Relaxed crystal structures

KCuCl2F (I4/mcm), relaxed in r2SCAN:
{"group": "I4/mcm", "cell": {"a": 7.228, "c": 7.713}, "sites": [["K", "4a", 0, 0, 0.25], ["Cu", "4d", 0, 0.5, 0], ["Cl", "8h", 0.221, 0.721, 0], ["F", "4b", 0, 0.5, 0.25]]}

KMn2CuP2 (I4/mmm), relaxed in r2SCAN:
{"group": "I4/mmm", "cell": {"a": 4.277, "c": 13.527}, "sites": [["K", "2a", 0, 0, 0], ["Mn", "4d", 0, 0.5, 0.25], ["Cu", "2b", 0, 0, 0.5], ["P", "4e", 0, 0, 0.3402]]}

KMn2CuP2 (P4/nmm), relaxed in r2SCAN:
{"group": "P4/nmm", "origin": 2, "cell": {"a": 4.07, "c": 13.428}, "sites": [["Cu", "2a", 0.75, 0.25, 0], ["P", "2c", 0.25, 0.25, 0.1002], ["Mn", "4f", 0.75, 0.25, 0.2042], ["P", "2c", 0.25, 0.25, 0.693], ["K", "2c", 0.25, 0.25, 0.4123]]}

K2Mn3CuP3 (Ama2), relaxed in r2SCAN:
{"group": "Ama2", "cell": {"a": 5.815, "b": 5.793, "c": 21.215}, "sites": [["P", "4b", 0.25, 0.2506, 0], ["Mn", "4a", 0, 0, 0.0669], ["Mn", "4a", 0, 0, 0.5635], ["P", "4b", 0.25, 0.7474, 0.1294], ["K", "4b", 0.25, 0.2522, 0.1985], ["Mn", "4a", 0, 0, 0.9336], ["Cu", "4a", 0, 0, 0.4293], ["P", "4b", 0.25, 0.7528, 0.8717], ["K", "4b", 0.25, 0.2571, 0.8079]]}

KCuFeS2 (I-4m2), relaxed in r2SCAN:
{"group": "I-4m2", "cell": {"a": 3.902, "c": 13.035}, "sites": [["K", "2a", 0, 0, 0], ["Cu", "2c", 0, 0.5, 0.25], ["Fe", "2d", 0, 0.5, 0.75], ["S", "4e", 0, 0, 0.3512]]}

K2Mn3CuP3 (P4/nmm), relaxed in r2SCAN:
{"group": "P4/nmm", "origin": 2, "cell": {"a": 4.113, "c": 21.192}, "sites": [["Cu", "2a", 0.75, 0.25, 0], ["P", "2c", 0.25, 0.25, 0.063], ["Mn", "4f", 0.75, 0.25, 0.1285], ["P", "2c", 0.25, 0.25, 0.8069], ["K", "2c", 0.25, 0.25, 0.2592], ["K", "2c", 0.25, 0.25, 0.631], ["P", "2c", 0.25, 0.25, 0.4352], ["Mn", "2b", 0.75, 0.25, 0.5]]}

KCuFe2O4 (C2), relaxed in r2SCAN:
{"group": "C2", "cell": {"a": 9.81, "b": 6.051, "c": 9.235, "beta": 111.91}, "sites": [["Fe", "4c", 0.9905, 0, 0.1919], ["Fe", "4c", 0.8514, 0.4984, 0.3115], ["Cu", "4c", 0.7474, 0.2452, 1.0007], ["K", "4c", 0.1984, 0.4977, 0.3402], ["O", "2a", 0, 1.0082, 0], ["O", "2b", 0, 0.4975, 0.5], ["O", "4c", 0.8717, 0.2409, 0.2063], ["O", "4c", 0.8782, 0.7499, 0.2043], ["O", "4c", 0.1765, 0.0035, 0.342]]}
